Relaxed surfaces of TeAl2O6 (P42/mnm)

Miller indices refer to the conventional cell with roughly a = 4.4 Å, c = 8.7 Å. A slab's termination, or an adsorbate's site, needn't be the most stable one. Unless it was free, the lattice is the bulk crystal's, which may come from another functional.

A (110) slab (16 Al, 48 O and 8 Te atoms), relaxed in r2SCAN+rVV10:
72
Lattice="6.2842 0 0 0 8.7165 0 0 0 26.1564" pbc="T T F"
O 0 2.915 7.028
O 0 5.801 7.028
O 0 0 7.089
Al 0 1.412 8.078
Al 0 7.304 8.078
O 1.955 1.484 8.241
O 4.329 1.484 8.241
Te 0 4.358 8.188
O 1.986 4.358 8.249
O 4.298 4.358 8.249
O 1.955 7.233 8.241
O 4.329 7.233 8.241
Te 3.142 0 8.482
Al 3.142 2.95 8.53
Al 3.142 5.766 8.53
O 0 0 9.536
O 0 2.905 9.517
O 0 5.812 9.517
O 3.142 0 10.338
O 3.142 2.889 10.333
O 3.142 5.827 10.333
Te 0 0 11.427
Al 0 2.916 11.387
Al 0 5.801 11.387
O 1.246 1.472 11.493
O 5.038 1.472 11.493
O 1.225 4.358 11.485
O 5.06 4.358 11.485
O 1.246 7.245 11.493
O 5.038 7.245 11.493
Al 3.142 1.448 11.608
Te 3.142 4.358 11.59
Al 3.142 7.268 11.608
O 3.142 0 12.773
O 3.142 2.898 12.805
O 3.142 5.819 12.805
O 0 0 13.384
O 0 2.898 13.352
O 0 5.819 13.352
Al 0 1.448 14.548
Al 0 7.268 14.548
Te 0 4.358 14.566
Te 3.142 0 14.73
O 1.896 1.472 14.664
O 4.388 1.472 14.664
O 1.917 4.358 14.671
O 4.367 4.358 14.671
O 1.896 7.245 14.664
O 4.388 7.245 14.664
Al 3.142 2.916 14.77
Al 3.142 5.801 14.77
O 0 0 15.818
O 0 2.889 15.824
O 0 5.827 15.824
O 3.142 0 16.621
O 3.142 2.905 16.64
O 3.142 5.812 16.64
Al 0 2.95 17.626
Al 0 5.766 17.626
Te 0 0 17.675
O 1.187 1.484 17.916
O 5.097 1.484 17.916
O 1.156 4.358 17.907
O 5.128 4.358 17.907
O 1.187 7.233 17.916
O 5.097 7.233 17.916
Te 3.142 4.358 17.969
Al 3.142 1.412 18.078
Al 3.142 7.304 18.078
O 3.142 0 19.067
O 3.142 2.915 19.129
O 3.142 5.801 19.129

A (101) slab (12 Al, 36 O and 6 Te atoms), relaxed in r2SCAN+rVV10:
54
Lattice="4.4436 0 0 0 9.7838 0 0 0 25.0643" pbc="T T F"
O 1.577 1.819 7.083
O 0.645 6.71 7.083
O 3.469 3.718 7.223
O 3.196 8.61 7.223
Al 2.291 0.252 7.612
Al 4.374 5.144 7.612
Te 2.299 2.885 8.472
O 1.305 4.533 8.507
Te 4.367 7.777 8.472
O 0.917 9.425 8.507
O 3.282 1.239 8.727
O 3.384 6.131 8.727
O 0.967 2.24 9.78
O 1.255 7.132 9.78
Al 0.052 0.581 9.945
Al 2.17 5.473 9.945
O 3.145 3.801 9.959
O 3.52 8.693 9.959
O 0.876 4.828 11.098
O 1.346 9.72 11.098
Al 0.024 3.14 11.175
Al 2.197 8.032 11.175
O 3.602 1.478 11.329
O 3.063 6.37 11.329
O 1.352 2.555 12.433
O 0.87 7.447 12.433
Te 2.222 0.856 12.532
Te 0 5.747 12.532
O 3.574 4.048 12.632
O 3.092 8.94 12.632
O 0.841 0.233 13.735
O 1.381 5.125 13.735
Al 2.246 3.463 13.889
Al 4.419 8.355 13.889
O 3.098 1.775 13.967
O 3.568 6.667 13.967
Al 4.392 1.13 15.119
O 0.923 2.802 15.105
Al 2.274 6.022 15.119
O 1.299 7.694 15.105
O 3.189 4.363 15.284
O 3.477 9.255 15.284
O 1.162 0.472 16.337
O 1.06 5.364 16.337
O 3.527 2.07 16.558
Te 0.077 3.718 16.592
O 3.139 6.962 16.558
Te 2.145 8.61 16.592
Al 2.153 1.459 17.453
Al 0.069 6.351 17.453
O 1.247 2.885 17.842
O 0.974 7.777 17.842
O 3.799 4.784 17.982
O 2.867 9.676 17.982

A (100) slab (12 Al, 36 O and 6 Te atoms), relaxed in r2SCAN+rVV10:
54
Lattice="4.4436 0 0 0 8.7165 0 0 0 27.1157" pbc="T T F"
O 0.71 1.431 7.005
O 0.641 4.358 7.044
O 0.71 7.285 7.005
Te 0.089 0 8.021
Al 0.159 2.965 7.952
Al 0.159 5.751 7.952
O 3.478 1.456 8.769
O 3.503 4.358 8.794
O 3.478 7.26 8.769
O 1.352 0 9.412
O 1.328 2.868 9.379
O 1.328 5.849 9.379
Al 2.255 1.446 10.231
Te 2.243 4.358 10.204
Al 2.255 7.271 10.231
O 3.134 0 11.057
O 3.131 2.885 11.081
O 3.131 5.831 11.081
O 0.913 1.46 11.59
O 0.896 4.358 11.586
O 0.913 7.256 11.59
Al 0.025 2.918 12.438
Al 0.025 5.798 12.438
Te 0.028 0 12.455
O 3.587 1.464 13.314
O 3.603 4.358 13.288
O 3.587 7.253 13.314
O 1.381 0 13.828
O 1.365 2.895 13.802
O 1.365 5.822 13.802
Al 2.247 1.44 14.678
Te 2.25 4.358 14.661
Al 2.247 7.277 14.678
O 3.118 0 15.529
O 3.135 2.898 15.525
O 3.135 5.818 15.525
O 0.909 1.473 16.035
O 0.909 7.244 16.035
O 0.912 4.358 16.058
Te 0.021 0 16.911
Al 0.033 2.913 16.884
Al 0.033 5.804 16.884
O 3.55 1.491 17.737
O 3.573 4.358 17.704
O 3.55 7.226 17.737
O 1.281 0 18.321
O 1.256 2.902 18.347
O 1.256 5.814 18.347
Te 2.311 4.358 19.094
Al 2.381 1.393 19.164
Al 2.381 7.324 19.164
O 2.863 0 20.072
O 2.931 2.927 20.111
O 2.931 5.79 20.111

A (201) slab (20 Al, 60 O and 10 Te atoms), relaxed in r2SCAN+rVV10:
90
Lattice="4.4436 0 0 0 17.9905 0 0 0 26.3644" pbc="T T F"
O 0.561 6.175 7.125
O 0.711 9.023 7.766
O 3.48 3.209 7.888
Al 4.379 4.678 8
O 1.595 1.276 8.147
Te 0.077 7.44 8.453
O 0.6 11.787 8.495
O 3.41 5.897 8.898
O 3.237 16.366 8.915
O 1.341 4.28 8.97
Al 2.302 17.811 9.007
Al 0.119 10.272 9.126
O 0.802 14.55 9.177
Te 2.312 2.603 9.276
O 3.442 8.62 9.492
Al 0.147 12.922 9.726
O 1.319 7.034 9.783
O 3.302 1.06 9.865
O 0.935 17.417 10.016
O 3.471 11.343 10.235
Al 2.235 5.418 10.264
Te 4.386 15.738 10.306
O 3.183 3.82 10.543
O 1.3 9.774 10.454
O 0.993 2.267 10.689
O 3.451 14.126 10.82
Al 2.233 8.224 10.963
O 1.289 12.618 11.136
Al 0.073 0.621 11.179
O 3.12 6.617 11.385
O 0.909 5.062 11.481
Te 2.223 11.026 11.628
O 3.542 16.999 11.566
O 1.288 15.439 11.748
Al 0.06 3.42 11.879
O 3.12 9.378 12.11
Al 2.197 13.86 12.224
O 0.905 7.882 12.262
O 3.636 1.835 12.351
O 1.37 0.283 12.456
Te 0.036 6.255 12.72
O 3.108 12.246 12.783
Al 2.218 16.609 12.874
O 0.876 10.677 12.975
O 3.6 4.609 13.128
O 1.379 3.122 13.236
O 3.097 15.045 13.389
Al 4.44 9.112 13.491
Te 2.258 1.475 13.644
O 0.886 13.475 13.582
O 3.591 7.448 13.908
O 1.414 5.896 14.013
Al 4.419 11.861 14.141
O 3.127 17.839 14.103
O 0.898 16.343 14.255
Al 2.282 4.311 14.485
O 3.51 10.283 14.617
Te 0.001 14.695 14.736
O 1.32 8.723 14.798
O 3.131 2.668 14.883
O 0.898 1.114 14.98
Al 2.295 7.109 15.185
O 3.511 13.103 15.228
Al 0.011 17.497 15.401
O 1.229 11.595 15.544
O 3.214 5.463 15.676
O 0.961 3.911 15.822
O 3.522 15.947 15.91
Al 0.013 2.312 16.1
Te 2.164 9.983 16.058
O 1.249 14.378 16.13
O 3.157 8.305 16.349
O 1.08 6.671 16.499
O 3.541 0.696 16.581
Al 2.369 12.799 16.639
O 1.22 17.101 16.873
Te 0.091 5.128 17.088
O 3.024 11.171 17.188
Al 2.34 15.449 17.239
O 3.562 3.45 17.394
Al 0.08 7.91 17.358
O 1.016 9.356 17.449
O 1.189 1.834 17.467
Te 2.298 0.29 17.911
O 2.822 13.934 17.87
O 3.816 6.454 18.217
Al 2.157 3.052 18.364
O 1.259 4.522 18.476
O 2.933 16.698 18.598
O 2.783 1.556 19.24

A (101) slab (20 Al, 60 O and 10 Te atoms), relaxed in r2SCAN+rVV10 with the first 34 atoms held:
90
Lattice="4.4436 0 0 0 9.7838 0 0 0 32.9821" pbc="T T F"
O 3.57 4.046 12.645
O 3.095 8.938 12.645
O 0.859 0.237 13.746
O 1.363 5.129 13.746
Al 2.222 3.456 13.858
Al 0 8.348 13.858
O 3.095 1.764 13.975
O 3.57 6.656 13.975
O 0.873 2.821 15.048
O 1.348 7.713 15.048
Al 0 1.129 15.165
Al 2.222 6.021 15.165
O 3.081 4.348 15.277
O 3.585 9.24 15.277
O 1.348 0.539 16.378
O 0.873 5.431 16.378
Te 0 3.729 16.491
Te 2.222 8.621 16.491
O 3.57 2.028 16.604
O 3.095 6.92 16.604
O 1.363 3.11 17.705
O 0.859 8.002 17.705
Al 2.222 1.438 17.817
Al 0 6.33 17.817
O 3.57 4.638 17.934
O 3.095 9.53 17.934
O 0.873 0.803 19.007
O 1.348 5.695 19.007
Al 2.222 4.003 19.124
Al 0 8.894 19.124
O 3.081 2.33 19.236
O 3.585 7.222 19.236
O 0.873 3.413 20.337
O 1.348 8.305 20.337
O 1.579 1.817 7.083
O 0.643 6.709 7.083
O 3.469 3.717 7.226
O 3.196 8.609 7.226
Al 2.291 0.251 7.614
Al 4.375 5.143 7.614
Te 2.299 2.883 8.474
O 1.304 4.532 8.51
Te 4.367 7.775 8.474
O 0.917 9.424 8.51
O 3.281 1.236 8.731
O 3.385 6.128 8.731
O 0.965 2.24 9.777
O 1.257 7.132 9.777
Al 0.057 0.58 9.948
Al 2.165 5.472 9.948
O 3.142 3.8 9.964
O 3.524 8.691 9.964
O 0.87 4.829 11.105
O 1.352 9.721 11.105
Al 0.022 3.14 11.175
Al 2.2 8.032 11.175
O 3.608 1.476 11.33
O 3.057 6.368 11.33
O 1.356 2.553 12.417
O 0.866 7.445 12.417
Te 2.234 0.855 12.539
Te 4.432 5.747 12.539
Te 0.012 1.711 20.443
Te 2.21 6.603 20.443
O 3.578 0.014 20.565
O 3.087 4.906 20.565
O 1.386 1.09 21.652
O 0.835 5.982 21.652
Al 4.422 4.319 21.807
Al 2.244 9.211 21.807
O 3.574 2.63 21.877
O 3.091 7.522 21.877
Al 2.278 1.987 23.035
O 1.302 3.659 23.018
Al 4.387 6.879 23.035
O 0.92 8.551 23.018
O 3.187 0.327 23.205
O 3.479 5.218 23.205
O 1.059 1.331 24.251
O 1.163 6.223 24.251
O 3.139 2.927 24.472
Te 2.145 4.576 24.508
O 3.526 7.819 24.472
Te 0.077 9.468 24.508
Al 0.069 2.316 25.368
Al 2.153 7.208 25.368
O 0.974 3.742 25.756
O 1.248 8.634 25.756
O 3.8 0.75 25.899
O 2.865 5.641 25.899
